Relaxed structures: R-3c AlF3(0001) on P212121 As2O5(101)

4 cells of AlF3(0001) on 1 of As2O5(101), with [1-100] along [010]; the film is strained by +2.4% and +2.1% in the plane and −1.3% along its normal. The learned potential PET-MAD placed the film on the substrate, for up to three pairs of terminations. DFT then relaxed up to 6 Å on each side of the interface, with the rest of the substrate held and the rest of the film rigid, and the same atoms of each slab alone.

The interface (36 Al, 40 As, 108 F and 100 O atoms), relaxed in r2SCAN+rVV10:
284
Lattice="8.477 0 0 0 9.8183 0 0 0 56" pbc="T T F"
As 1.404 9.415 7.523
O 1.813 1.319 7.839
O 7.635 3.137 7.946
O 5.272 8.39 7.864
O 4.232 0.938 8.61
O 8.443 9.268 8.606
O 2.526 8.623 8.657
O 1.896 3.56 8.862
O 6.393 6.059 8.929
As 4.225 9.027 8.89
As 2.942 2.106 8.957
O 4.34 3.249 8.988
O 4.961 5.98 9.039
As 0.158 3.443 9.153
O 0.06 4.979 9.942
As 4.604 4.565 10.044
O 0.106 2.148 10.337
As 8.228 8.951 10.268
O 6.616 9.401 10.507
O 2.72 1.589 10.571
As 7.144 5.91 10.624
O 8.396 7.29 10.59
O 4.175 8.697 10.583
O 6.1 4.337 10.776
O 3.306 4.872 11.05
O 0.942 9.674 11.208
O 5.849 6.895 11.377
As 1.25 1.683 11.635
As 5.539 8.612 11.796
O 5.129 0.58 12.219
O 1.542 3.382 12.172
O 7.606 5.354 12.291
O 4.192 2.954 12.613
O 8.257 1.602 12.704
As 2.944 4.275 12.836
O 2.308 0.93 12.943
O 1.901 5.788 12.895
O 4.268 8.068 13.01
O 6.918 8.707 12.955
As 3.958 1.348 13.141
O 4.421 5.242 13.379
As 0.28 5.743 13.417
As 4.519 6.768 14.094
O 0.182 7.269 14.132
As 8.197 1.344 14.369
O 0.039 4.415 14.466
O 6.565 1.788 14.608
O 2.683 3.81 14.553
O 6.151 6.72 14.595
As 7.186 8.237 14.677
O 4.056 1.098 14.808
O 8.438 9.553 14.893
O 3.315 7.101 15.221
O 0.924 2.098 15.271
O 5.794 9.145 15.348
As 1.291 3.865 15.681
As 5.529 1.015 15.916
O 1.555 5.554 16.249
O 5.162 2.783 16.326
O 7.553 7.598 16.376
O 4.2 5.146 16.704
O 8.294 3.783 16.789
As 2.948 6.462 16.919
O 6.922 1.07 17.043
O 2.326 3.093 16.988
O 1.912 7.979 17.001
O 4.277 0.465 17.13
As 3.958 3.537 17.227
O 4.421 7.43 17.465
As 0.28 7.931 17.503
As 4.519 8.956 18.18
O 0.182 9.457 18.218
As 8.197 3.532 18.456
O 2.683 5.998 18.64
O 0.039 6.603 18.552
O 6.565 3.976 18.694
O 6.151 8.909 18.682
As 7.186 0.607 18.763
O 4.056 3.286 18.894
O 8.438 1.923 18.979
O 3.315 9.289 19.307
O 5.794 1.515 19.434
O 0.924 4.286 19.357
As 1.291 6.053 19.767
As 5.529 3.203 20.002
O 1.555 7.742 20.335
O 5.162 4.971 20.412
O 7.553 9.787 20.462
O 4.2 7.334 20.79
O 8.294 5.971 20.875
As 2.948 8.65 21.005
O 1.912 0.348 21.087
O 6.922 3.259 21.129
O 2.326 5.281 21.075
O 4.277 2.653 21.216
As 3.958 5.725 21.313
As 0.28 0.301 21.589
O 4.421 9.618 21.551
As 4.519 1.326 22.266
O 0.182 1.827 22.304
As 8.187 5.732 22.532
O 2.669 8.165 22.713
O 0.006 8.812 22.662
O 6.14 1.293 22.777
O 6.557 6.19 22.76
As 7.203 2.798 22.851
O 8.441 4.131 23.034
O 4.057 5.544 22.995
O 3.244 1.635 23.304
O 0.894 6.499 23.437
O 5.803 3.733 23.476
As 1.275 8.265 23.849
As 5.537 5.383 24.056
O 1.57 0.099 24.387
O 7.559 2.209 24.556
O 5.249 7.146 24.638
O 4.244 9.542 24.71
As 2.973 1.077 25.058
O 1.875 2.553 25.096
O 7.01 5.488 25.118
O 2.376 7.445 25.132
O 8.368 8.097 25.087
As 3.954 7.993 25.258
O 4.535 2.062 25.351
O 4.4 4.851 25.363
As 0.292 2.375 25.723
As 4.647 3.427 26.312
O 0.245 3.976 26.415
O 2.82 0.644 26.681
As 7.308 4.935 26.726
O 0.097 1.128 26.786
O 6.327 3.466 26.752
As 0.032 7.912 26.766
O 4.164 7.926 27.012
O 6.813 8.502 27.09
F 2.288 5.277 27.308
O 8.366 6.273 27.267
O 5.859 5.809 27.577
O 1.207 8.661 27.582
O 3.839 3.311 27.698
As 5.638 7.456 27.703
Al 1.558 0.762 27.98
F 1.476 2.606 28.23
Al 2.528 4.188 28.578
F 7.391 4.353 28.987
F 2.867 0.695 29.24
F 5.304 7.776 29.313
F 0.346 0.394 29.358
F 3.723 5.429 29.372
F 5.225 1.85 29.459
F 7.829 7.88 29.477
F 1.188 4.827 29.629
F 2.743 7.712 29.725
F 2.932 3.181 29.991
Al 3.862 1.736 30.451
Al 8.204 4.352 30.519
Al 3.645 6.637 30.643
Al 8.222 9.087 30.612
F 4.744 0.497 31.444
F 0.602 3.109 31.415
F 6.743 3.906 31.443
F 4.903 5.595 31.479
F 6.702 8.766 31.505
F 2.429 1.328 31.582
F 8.379 5.768 31.56
F 0.833 8.133 31.608
F 8.414 0.687 31.686
F 4.411 2.977 31.732
F 2.391 6.048 31.704
F 4.272 7.919 31.695
Al 1.06 1.759 32.605
Al 5.323 4.21 32.569
Al 5.279 9.108 32.597
Al 1.039 6.675 32.676
F 6.335 0.387 33.583
F 2.116 2.833 33.593
F 3.883 4.649 33.622
F 6.382 5.294 33.579
F 1.41 0.334 33.672
F 8.152 2.207 33.656
F 5.736 2.868 33.698
F 1.318 5.231 33.706
F 8.128 7.16 33.661
F 2.151 7.67 33.668
F 5.689 7.732 33.672
F 3.889 9.538 33.66
Al 6.723 1.768 34.684
Al 2.485 4.223 34.684
Al 6.723 6.678 34.684
Al 2.485 9.132 34.684
F 2.804 0.763 35.712
F 7.816 0.761 35.71
F 5.311 1.326 35.711
F 3.578 3.216 35.71
F 7.042 3.217 35.712
F 1.073 3.78 35.711
F 2.804 5.672 35.712
F 7.816 5.67 35.71
F 5.311 6.235 35.711
F 3.578 8.125 35.71
F 7.042 8.127 35.712
F 1.073 8.69 35.711
Al 3.897 1.769 36.738
Al 8.136 4.223 36.738
Al 3.897 6.678 36.738
Al 8.136 9.133 36.738
F 0.752 0.321 37.763
F 4.219 0.323 37.766
F 2.483 2.212 37.763
F 4.99 2.776 37.763
F 8.457 2.778 37.766
F 6.722 4.666 37.763
F 0.752 5.23 37.763
F 4.219 5.232 37.766
F 2.483 7.121 37.763
F 4.99 7.685 37.763
F 8.457 7.687 37.766
F 6.722 9.575 37.763
Al 1.072 1.768 38.791
Al 5.311 4.223 38.791
Al 1.072 6.678 38.791
Al 5.311 9.132 38.791
F 2.165 0.761 39.816
F 5.629 0.763 39.818
F 8.137 1.326 39.817
F 1.391 3.217 39.818
F 6.403 3.216 39.816
F 3.898 3.78 39.817
F 2.165 5.67 39.816
F 5.629 5.672 39.818
F 8.137 6.235 39.817
F 1.391 8.127 39.818
F 6.403 8.125 39.816
F 3.898 8.69 39.817
Al 6.723 1.769 40.844
Al 2.484 4.223 40.844
Al 6.723 6.678 40.844
Al 2.484 9.133 40.844
F 3.578 0.292 41.901
F 7.058 0.333 41.878
F 5.295 2.191 41.888
F 2.808 2.758 41.864
F 7.777 2.794 41.902
F 1.071 4.68 41.853
F 3.578 5.201 41.901
F 7.058 5.243 41.878
F 5.295 7.1 41.888
F 2.808 7.668 41.864
F 7.777 7.703 41.902
F 1.071 9.589 41.853
Al 3.874 1.745 42.91
Al 8.156 4.248 42.918
Al 3.874 6.654 42.91
Al 8.156 9.157 42.918
F 0.002 0.785 43.931
F 4.17 3.217 43.919
F 0.824 3.26 43.889
F 0.002 5.695 43.931
F 4.17 8.126 43.919
F 0.824 8.17 43.889
F 5.028 0.789 43.983
F 2.474 1.324 43.964
F 6.743 3.88 43.982
F 5.028 5.698 43.983
F 2.474 6.233 43.964
F 6.743 8.789 43.982
Al 5.259 4.178 44.905
Al 5.259 9.087 44.905
Al 1.01 1.83 44.998
Al 1.01 6.739 44.998
F 3.927 0.001 45.977
F 8.306 2.365 46.05
F 2.352 2.736 46.003
F 3.927 4.91 45.977
F 8.306 7.274 46.05
F 2.352 7.645 46.003
F 1.37 0.351 46.059
F 1.37 5.26 46.059
F 5.648 3.208 46.191
F 5.648 8.118 46.191
Al 2.545 4.25 46.78
Al 2.545 9.159 46.78
F 2.604 4.234 48.405
F 2.604 9.143 48.405

The strained slab of R-3c AlF3(0001) alone (36 Al and 108 F atoms), relaxed in r2SCAN+rVV10:
144
Lattice="8.477 0 0 0 9.8183 0 0 0 34.56" pbc="T T F"
F 2.404 4.228 6.672
F 2.402 9.163 6.669
Al 2.458 4.248 8.287
Al 2.457 9.166 8.284
F 7.823 3.223 8.87
F 7.816 8.144 8.866
F 3.63 0.344 9.021
F 5.144 2.394 9.018
F 3.629 5.252 9.019
F 5.147 7.3 9.018
F 1.081 0.003 9.09
F 2.63 2.734 9.067
F 1.079 4.906 9.086
F 2.634 7.65 9.06
Al 3.976 1.84 10.066
Al 8.211 4.191 10.148
Al 3.975 6.749 10.062
Al 8.21 9.104 10.147
F 4.992 0.808 11.134
F 8.437 0.804 11.075
F 2.517 1.333 11.1
F 0.813 3.23 11.14
F 6.724 3.894 11.077
F 4.989 5.713 11.129
F 8.438 5.71 11.074
F 2.513 6.244 11.092
F 0.81 8.139 11.138
F 6.724 8.804 11.076
F 4.163 3.27 11.175
F 4.166 8.183 11.167
Al 1.116 1.758 12.142
Al 5.309 4.264 12.136
Al 1.115 6.667 12.141
Al 5.309 9.173 12.136
F 1.412 0.304 13.146
F 5.693 2.812 13.149
F 1.412 5.214 13.145
F 5.691 7.72 13.149
F 6.408 0.346 13.177
F 8.168 2.199 13.16
F 2.179 2.774 13.186
F 3.916 4.696 13.199
F 6.409 5.254 13.177
F 8.169 7.107 13.161
F 2.177 7.681 13.188
F 3.918 9.606 13.204
Al 6.742 1.782 14.202
Al 2.504 4.236 14.202
Al 6.742 6.691 14.202
Al 2.504 9.146 14.202
F 2.822 0.776 15.229
F 7.835 0.774 15.227
F 5.33 1.339 15.229
F 3.596 3.229 15.227
F 7.061 3.231 15.229
F 1.091 3.794 15.229
F 2.822 5.685 15.229
F 7.835 5.683 15.227
F 5.33 6.248 15.229
F 3.596 8.138 15.227
F 7.061 8.14 15.229
F 1.091 8.703 15.229
Al 3.916 1.782 16.255
Al 8.154 4.237 16.255
Al 3.916 6.691 16.255
Al 8.154 9.146 16.255
F 0.77 0.334 17.28
F 4.237 0.337 17.284
F 2.502 2.225 17.281
F 5.009 2.789 17.28
F 8.476 2.791 17.284
F 6.74 4.679 17.281
F 0.77 5.243 17.28
F 4.237 5.246 17.284
F 2.502 7.134 17.281
F 5.009 7.698 17.28
F 8.476 7.7 17.284
F 6.74 9.589 17.281
Al 1.091 1.782 18.308
Al 5.329 4.236 18.308
Al 1.091 6.691 18.308
Al 5.329 9.146 18.308
F 2.183 0.774 19.334
F 5.648 0.776 19.335
F 8.155 1.339 19.335
F 1.41 3.231 19.335
F 6.422 3.229 19.334
F 3.917 3.794 19.335
F 2.183 5.683 19.334
F 5.648 5.685 19.335
F 8.155 6.248 19.335
F 1.41 8.14 19.335
F 6.422 8.138 19.334
F 3.917 8.703 19.335
Al 6.742 1.782 20.361
Al 2.503 4.237 20.361
Al 6.742 6.691 20.361
Al 2.503 9.146 20.361
F 3.597 0.305 21.419
F 7.076 0.347 21.395
F 5.314 2.204 21.405
F 2.827 2.772 21.382
F 7.796 2.808 21.42
F 1.09 4.694 21.371
F 3.597 5.215 21.419
F 7.076 5.256 21.395
F 5.314 7.114 21.405
F 2.827 7.681 21.382
F 7.796 7.717 21.42
F 1.09 9.603 21.371
Al 3.892 1.758 22.427
Al 8.175 4.261 22.435
Al 3.892 6.667 22.427
Al 8.175 9.171 22.435
F 0.02 0.799 23.449
F 4.189 3.23 23.437
F 0.843 3.274 23.407
F 0.02 5.708 23.449
F 4.189 8.139 23.437
F 0.843 8.183 23.407
F 5.047 0.803 23.501
F 2.493 1.337 23.481
F 6.761 3.893 23.5
F 5.047 5.712 23.501
F 2.493 6.246 23.481
F 6.761 8.802 23.5
Al 5.277 4.191 24.423
Al 5.277 9.1 24.423
Al 1.028 1.843 24.516
Al 1.028 6.753 24.516
F 3.945 0.014 25.494
F 2.371 2.749 25.52
F 3.945 4.923 25.494
F 2.371 7.658 25.52
F 1.389 0.364 25.576
F 8.325 2.378 25.567
F 1.389 5.274 25.576
F 8.325 7.287 25.567
F 5.667 3.222 25.709
F 5.667 8.131 25.709
Al 2.564 4.263 26.298
Al 2.564 9.173 26.298
F 2.622 4.247 27.922
F 2.622 9.156 27.922
